Relaxed structures from a DFT study of RhCl(CO) adsorbed on Rh(111) precovered with 6.0 CO per nm²

They can include metastable forms and reference structures, such as a clean host or a free molecule. Learned potentials proposed many of the starting structures, and made any amorphous part.

A slab (C7ClO7Rh65), relaxed in rev-vdW-DF2 with the first 32 atoms held:
80
Lattice="10.7803 0 0 -5.3901 9.336 0 0 0 22.5" pbc="T T F"
Rh 0 1.556 6
Rh 2.695 1.556 6
Rh 5.39 1.556 6
Rh 8.085 1.556 6
Rh -1.347 3.89 6
Rh 1.347 3.89 6
Rh 4.043 3.89 6
Rh 6.738 3.89 6
Rh -2.695 6.224 6
Rh 0 6.224 6
Rh 2.695 6.224 6
Rh 5.39 6.224 6
Rh -4.043 8.558 6
Rh -1.348 8.558 6
Rh 1.348 8.558 6
Rh 4.043 8.558 6
Rh 1.347 0.778 8.2
Rh 4.043 0.778 8.2
Rh 6.738 0.778 8.2
Rh 9.433 0.778 8.2
Rh 0 3.112 8.2
Rh 2.695 3.112 8.2
Rh 5.39 3.112 8.2
Rh 8.085 3.112 8.2
Rh -1.347 5.446 8.2
Rh 1.347 5.446 8.2
Rh 4.043 5.446 8.2
Rh 6.738 5.446 8.2
Rh -2.695 7.78 8.2
Rh 0 7.78 8.2
Rh 2.695 7.78 8.2
Rh 5.39 7.78 8.2
Rh 2.692 0.009 10.371
Rh 5.397 0.003 10.373
Rh 8.073 0.006 10.362
Rh 10.77 0 10.367
Rh 1.354 2.333 10.354
Rh 4.041 2.331 10.399
Rh 6.718 2.334 10.377
Rh 9.42 2.336 10.354
Rh -2.687 4.664 10.385
Rh -0.01 4.677 10.354
Rh 2.69 4.675 10.377
Rh 5.384 4.668 10.365
Rh -1.355 7.011 10.371
Rh 1.345 7.012 10.368
Rh 4.023 6.995 10.383
Rh 6.731 7.005 10.36
Rh -0.011 1.58 12.494
Rh 1.322 3.904 12.508
Rh 2.659 1.558 12.612
Rh 8.073 1.576 12.584
Rh 4.006 3.898 12.575
Rh 6.729 3.905 12.597
Rh -2.695 6.23 12.585
Rh -0.019 6.236 12.598
Rh -4.084 8.576 12.567
Rh -1.371 8.587 12.587
Rh 1.346 8.57 12.589
Rh 4.044 8.564 12.638
Rh 5.359 1.549 12.681
Rh -1.379 3.872 12.691
Rh 2.622 6.204 12.683
Rh 5.386 6.244 12.651
C 8.121 0.024 13.992
C 5.39 4.693 13.995
C -1.37 7.048 13.957
C 5.429 7.804 14.062
C 5.367 1.455 14.528
C 2.38 6.107 14.514
Rh 0.229 2.937 14.596
C -1.555 3.714 14.729
Cl 2.198 1.76 14.991
O -1.359 7.054 15.144
O 8.054 0.073 15.175
O 5.324 4.575 15.171
O 5.511 7.869 15.236
O 8.433 3.944 15.563
O 5.382 1.395 15.675
O 2.244 6.039 15.655

A slab (C7ClO7Rh65), relaxed in rev-vdW-DF2 with the first 32 atoms held:
80
Lattice="10.7803 0 0 -5.3901 9.336 0 0 0 22.5" pbc="T T F"
Rh 0 1.556 6
Rh 2.695 1.556 6
Rh 5.39 1.556 6
Rh 8.085 1.556 6
Rh -1.347 3.89 6
Rh 1.347 3.89 6
Rh 4.043 3.89 6
Rh 6.738 3.89 6
Rh -2.695 6.224 6
Rh 0 6.224 6
Rh 2.695 6.224 6
Rh 5.39 6.224 6
Rh -4.043 8.558 6
Rh -1.348 8.558 6
Rh 1.348 8.558 6
Rh 4.043 8.558 6
Rh 1.347 0.778 8.2
Rh 4.043 0.778 8.2
Rh 6.738 0.778 8.2
Rh 9.433 0.778 8.2
Rh 0 3.112 8.2
Rh 2.695 3.112 8.2
Rh 5.39 3.112 8.2
Rh 8.085 3.112 8.2
Rh -1.347 5.446 8.2
Rh 1.347 5.446 8.2
Rh 4.043 5.446 8.2
Rh 6.738 5.446 8.2
Rh -2.695 7.78 8.2
Rh 0 7.78 8.2
Rh 2.695 7.78 8.2
Rh 5.39 7.78 8.2
Rh -0.01 4.676 10.348
Rh 2.683 0.023 10.392
Rh 5.388 0.003 10.367
Rh 8.078 0.017 10.376
Rh 10.76 0.012 10.373
Rh 1.349 2.337 10.361
Rh 4.038 2.329 10.373
Rh 6.732 2.33 10.37
Rh 9.421 2.329 10.383
Rh -2.689 4.659 10.391
Rh 2.696 4.696 10.374
Rh 5.393 4.67 10.37
Rh -4.044 7.005 10.363
Rh -1.353 7.009 10.36
Rh 1.339 7.012 10.363
Rh 4.038 7.005 10.359
Rh 1.342 3.922 12.472
Rh -0.014 6.212 12.508
Rh 5.359 1.548 12.578
Rh -0.023 1.551 12.611
Rh 2.675 1.624 12.597
Rh 4.017 3.882 12.58
Rh 6.736 3.893 12.605
Rh -2.689 6.249 12.572
Rh 5.368 6.218 12.579
Rh -1.383 8.549 12.648
Rh 4.018 8.546 12.572
Rh 1.324 8.555 12.598
Rh 8.051 1.58 12.674
Rh -1.343 3.922 12.699
Rh 2.653 6.25 12.682
Rh -4.066 8.551 12.659
C 5.4 4.677 13.953
C 5.343 9.228 14.018
C -0.062 9.304 14.004
C -2.736 7.797 14.076
C 7.942 1.625 14.518
C 2.547 6.481 14.514
Rh 0.371 3.139 14.616
C -1.244 4.219 14.74
Cl 2.45 2.079 14.964
O 5.362 4.669 15.139
O 5.406 0.027 15.184
O -2.733 7.688 15.248
O 5.213 9.252 15.196
O -1.873 4.769 15.564
O 7.891 1.647 15.666
O 2.483 6.598 15.657

A slab (C7ClO7Rh65), relaxed in rev-vdW-DF2 with the first 32 atoms held:
80
Lattice="10.7803 0 0 -5.3901 9.336 0 0 0 22.5" pbc="T T F"
Rh 0 1.556 6
Rh 2.695 1.556 6
Rh 5.39 1.556 6
Rh 8.085 1.556 6
Rh -1.347 3.89 6
Rh 1.347 3.89 6
Rh 4.043 3.89 6
Rh 6.738 3.89 6
Rh -2.695 6.224 6
Rh 0 6.224 6
Rh 2.695 6.224 6
Rh 5.39 6.224 6
Rh -4.043 8.558 6
Rh -1.348 8.558 6
Rh 1.348 8.558 6
Rh 4.043 8.558 6
Rh 1.347 0.778 8.2
Rh 4.043 0.778 8.2
Rh 6.738 0.778 8.2
Rh 9.433 0.778 8.2
Rh 0 3.112 8.2
Rh 2.695 3.112 8.2
Rh 5.39 3.112 8.2
Rh 8.085 3.112 8.2
Rh -1.347 5.446 8.2
Rh 1.347 5.446 8.2
Rh 4.043 5.446 8.2
Rh 6.738 5.446 8.2
Rh -2.695 7.78 8.2
Rh 0 7.78 8.2
Rh 2.695 7.78 8.2
Rh 5.39 7.78 8.2
Rh -0.011 4.677 10.348
Rh 2.679 0.014 10.397
Rh 5.389 0 10.369
Rh 8.078 0.009 10.376
Rh 10.762 0.006 10.379
Rh 1.348 2.333 10.356
Rh 4.038 2.322 10.378
Rh 6.736 2.325 10.375
Rh 9.422 2.329 10.372
Rh 2.695 4.689 10.374
Rh 5.392 4.67 10.372
Rh 8.089 4.658 10.386
Rh -4.044 7.004 10.367
Rh -1.355 7.008 10.361
Rh 1.341 7.011 10.363
Rh 4.034 7.003 10.365
Rh -0.017 1.582 12.537
Rh 1.344 3.922 12.483
Rh -0.014 6.211 12.508
Rh 2.659 1.614 12.6
Rh 5.364 1.551 12.578
Rh 4.016 3.877 12.581
Rh 6.736 3.89 12.604
Rh -2.681 6.24 12.572
Rh 5.366 6.214 12.585
Rh -1.383 8.553 12.644
Rh 1.329 8.553 12.595
Rh 4.038 8.555 12.588
Rh 8.07 1.569 12.674
Rh -1.351 3.921 12.697
Rh 2.645 6.242 12.688
Rh -4.076 8.553 12.718
C 5.395 4.672 13.956
C -0.054 9.324 13.997
C -2.661 7.78 14.083
C 5.301 8.566 14.165
C 8.077 1.464 14.518
C 2.481 6.398 14.521
Rh 0.325 3.061 14.598
C -1.283 4.162 14.735
Cl 2.346 1.939 14.98
O 5.357 4.654 15.142
O 5.419 0.048 15.177
O -2.641 7.642 15.252
O 5.195 8.596 15.332
O -1.913 4.687 15.575
O 8.094 1.395 15.667
O 2.381 6.472 15.666

A slab (C7ClO7Rh65), relaxed in rev-vdW-DF2 with the first 32 atoms held:
80
Lattice="10.7803 0 0 -5.3901 9.336 0 0 0 22.5" pbc="T T F"
Rh 0 1.556 6
Rh 2.695 1.556 6
Rh 5.39 1.556 6
Rh 8.085 1.556 6
Rh -1.347 3.89 6
Rh 1.347 3.89 6
Rh 4.043 3.89 6
Rh 6.738 3.89 6
Rh -2.695 6.224 6
Rh 0 6.224 6
Rh 2.695 6.224 6
Rh 5.39 6.224 6
Rh -4.043 8.558 6
Rh -1.348 8.558 6
Rh 1.348 8.558 6
Rh 4.043 8.558 6
Rh 1.347 0.778 8.2
Rh 4.043 0.778 8.2
Rh 6.738 0.778 8.2
Rh 9.433 0.778 8.2
Rh 0 3.112 8.2
Rh 2.695 3.112 8.2
Rh 5.39 3.112 8.2
Rh 8.085 3.112 8.2
Rh -1.347 5.446 8.2
Rh 1.347 5.446 8.2
Rh 4.043 5.446 8.2
Rh 6.738 5.446 8.2
Rh -2.695 7.78 8.2
Rh 0 7.78 8.2
Rh 2.695 7.78 8.2
Rh 5.39 7.78 8.2
Rh -0.01 4.676 10.348
Rh 2.698 4.676 10.343
Rh 2.684 0.018 10.4
Rh 5.383 0.006 10.364
Rh 8.078 0.013 10.392
Rh 10.765 0.014 10.375
Rh 1.346 2.329 10.362
Rh 4.042 2.321 10.374
Rh 6.733 2.326 10.369
Rh 9.421 2.327 10.384
Rh -2.69 4.66 10.392
Rh 5.394 4.67 10.372
Rh -4.042 7.007 10.362
Rh -1.357 7.009 10.36
Rh 1.343 7.014 10.362
Rh 4.041 7.01 10.357
Rh 1.353 3.943 12.469
Rh -0.02 6.205 12.509
Rh 5.36 1.543 12.572
Rh -0.028 1.55 12.605
Rh 2.675 1.625 12.6
Rh 4.006 3.892 12.575
Rh 6.73 3.894 12.605
Rh 2.652 6.237 12.574
Rh 5.376 6.211 12.583
Rh -2.69 6.251 12.576
Rh 4.016 8.537 12.643
Rh 8.048 1.608 12.674
Rh -1.336 3.922 12.7
Rh 1.322 8.547 12.674
Rh -4.074 8.553 12.663
Rh -1.377 8.551 12.653
C 5.375 4.687 13.957
C 2.648 7.683 14.07
C -2.738 7.788 14.078
C 5.351 9.232 14.064
C -0.075 9.304 14.052
C 7.917 1.684 14.517
Rh 0.396 3.141 14.607
C -1.216 4.223 14.74
Cl 2.478 2.09 14.957
O 5.349 4.665 15.142
O 5.31 0.109 15.224
O 2.656 7.589 15.245
O -2.736 7.68 15.249
O 5.31 9.329 15.241
O -1.84 4.774 15.566
O 7.851 1.707 15.665
